Relaxed point defects in Mg6NiO8 (Fm-3m)

Each is one defect in a periodic cell, named by the atoms that it adds and removes. Nearby atoms may have rearranged, and its site needn't be the most stable one. Unless it was free, the lattice is the bulk crystal's, which may come from another functional.

Ga in place of one Ni atom (GaMg36Ni5O48, charge -1), loosely relaxed in r2SCAN:
90
Lattice="8.3274 -4.1637 4.1637 8.3274 4.1637 -4.1637 4.1637 8.3274 4.1637" pbc="T T T"
O 8.328 4.161 -2.181
Mg 6.253 4.161 -2.09
Mg 10.402 4.162 -2.09
Mg 8.329 6.237 -2.09
O 10.419 6.251 -2.074
O 8.328 1.891 0.002
Mg 2.076 2.073 -0.001
Mg 6.247 2.084 -0.005
Mg 10.407 2.084 -0.004
Mg 14.582 2.072 0
O 4.167 2.266 0
O 12.49 2.274 0.002
Ni 4.165 4.161 -0.002
O 6.059 4.16 0.001
O 10.599 4.165 0.004
Ni 12.492 4.166 0.004
O 14.385 4.167 0.002
O 12.493 6.066 0.003
Mg 6.247 6.243 -0.002
Mg 10.405 6.244 -0.005
O 8.33 6.431 0.001
Ni 8.329 8.326 0
O 10.223 8.323 0
Mg 10.417 10.414 -0.001
O 12.492 10.506 -0.001
O 8.328 0.001 1.892
O 4.166 4.159 1.893
O 12.492 4.165 1.904
O 8.331 8.324 1.894
O 16.654 8.322 1.886
Mg 6.25 -0.005 2.085
Mg 10.409 -0.007 2.086
Mg 4.161 2.079 2.076
O 6.247 2.078 2.081
Mg 8.329 2.077 2.078
O 10.411 2.08 2.079
Mg 12.496 2.075 2.08
O 14.566 2.088 2.088
Mg 2.083 4.162 2.08
Mg 6.241 4.165 2.08
Mg 10.411 4.161 2.081
Mg 14.58 4.158 2.081
Mg 4.165 6.25 2.088
O 6.255 6.234 2.073
Mg 8.325 6.247 2.081
O 10.41 6.243 2.082
Mg 12.493 6.245 2.083
O 14.575 6.244 2.08
Mg 16.66 6.244 2.085
Mg 6.24 8.324 2.088
Mg 10.411 8.329 2.076
Mg 14.571 8.328 2.076
Mg 8.329 10.407 2.081
O 10.404 10.399 2.089
Mg 12.491 10.416 2.072
O 14.583 10.398 2.089
O 4.167 0.001 2.275
O 12.49 -0.002 2.267
O 8.33 4.157 2.257
O 16.655 4.164 2.269
O 12.492 8.322 2.27
O 8.328 -2.182 4.162
O 10.598 -0.001 4.161
O 12.492 1.892 4.16
Mg 6.247 2.079 4.162
Mg 10.416 2.079 4.167
O 8.328 2.256 4.158
O 6.435 4.156 4.159
Ni 8.328 4.157 4.158
O 10.222 4.158 4.157
O 14.762 4.162 4.161
O 8.33 6.049 4.159
O 16.653 6.057 4.162
Mg 10.413 6.239 4.166
Mg 14.573 6.239 4.166
Mg 6.238 6.251 4.161
O 12.492 6.433 4.159
Ga 4.165 8.326 4.163
O 6.149 8.324 4.164
O 10.593 8.325 4.162
Ni 12.492 8.325 4.163
O 14.391 8.325 4.162
O 18.835 8.326 4.162
O 10.402 2.072 6.236
Mg 8.329 6.243 6.244
O 10.401 6.252 6.236
O 14.581 6.251 6.236
Mg 10.418 4.161 6.252
O 12.492 4.162 6.343
Mg 12.493 6.235 6.253

Ga in place of one Ni atom (GaMg36Ni5O48, charge +1), relaxed in r2SCAN:
90
Lattice="8.3274 -4.1637 4.1637 8.3274 4.1637 -4.1637 4.1637 8.3274 4.1637" pbc="T T T"
O 8.294 4.13 -2.206
Mg 6.237 4.158 -2.055
Mg 10.427 8.346 -2.05
Mg 10.36 4.207 -2.007
Mg 8.368 6.2 -1.999
O 10.454 6.286 -2.045
O 14.577 0.004 0
O 1.652 0.501 -0.003
O 8.327 1.879 0.009
Mg 14.355 2.032 -0.007
Mg 6.271 2.074 0.006
Mg 10.376 2.096 -0.002
Mg 2.324 2.322 -0.001
O 4.249 2.3 0
O 12.408 2.27 -0.016
O 14.38 4.122 -0.009
Ni 4.21 4.207 -0.001
O 6.089 4.193 0.009
O 10.58 4.186 0.014
Ni 12.471 4.164 -0.004
O 12.506 6.053 0.014
Mg 14.585 6.21 0.003
Mg 6.26 6.257 0
Mg 10.429 6.27 0.032
O 8.324 6.423 0.028
Ni 8.318 8.314 0
O 10.208 8.318 0.022
Mg 10.355 10.353 0.001
O 12.488 10.418 -0.003
O 8.341 -0.03 1.914
O 4.193 4.177 1.89
O 12.489 4.155 1.89
O 8.298 8.337 1.908
O 16.637 8.33 1.887
O 10.452 -2.041 2.042
Mg 10.422 0.028 2.046
O 14.613 2.076 2.023
O 14.549 10.45 2.022
O 6.27 -2.091 2.126
Mg 6.255 -0.013 2.086
Mg 4.197 2.088 2.115
O 6.259 2.064 2.087
Mg 8.332 2.067 2.091
O 10.404 2.093 2.08
Mg 12.469 2.097 2.089
Mg 6.263 4.14 2.07
Mg 10.394 4.172 2.082
Mg 14.585 4.15 2.063
O 10.404 6.249 2.095
Mg 12.496 6.233 2.086
O 14.582 6.226 2.074
Mg 16.656 6.231 2.07
O 6.24 6.29 2.136
Mg 8.32 6.257 2.101
Mg 10.402 8.321 2.102
Mg 14.57 8.298 2.087
O 10.404 10.398 2.081
Mg 12.474 10.382 2.104
O 4.139 0.005 2.251
O 12.507 0.026 2.271
O 16.668 4.131 2.256
O 8.319 4.163 2.264
O 12.492 8.315 2.278
O 14.752 4.156 4.136
O 16.648 6.041 4.144
Mg 14.594 6.258 4.135
O 12.501 6.418 4.148
O 14.391 8.34 4.143
O 8.83 -2.512 4.164
O 10.632 0.083 4.163
O 12.525 1.924 4.153
Mg 10.416 2.107 4.162
O 8.339 2.257 4.163
O 6.428 4.093 4.16
Ni 8.32 4.15 4.159
O 10.208 4.173 4.161
Mg 6.19 6.039 4.158
O 8.297 6.063 4.167
Mg 10.408 6.241 4.162
Ga 20.595 8.109 4.162
O 10.596 8.31 4.177
Ni 12.494 8.312 4.169
Mg 12.485 2.074 6.218
Mg 10.377 4.154 6.222
Mg 14.527 4.204 6.161
Mg 12.529 6.201 6.164
Mg 8.287 6.26 6.215
Mg 16.676 6.258 6.214
O 10.402 2.076 6.25
O 12.453 4.135 6.368
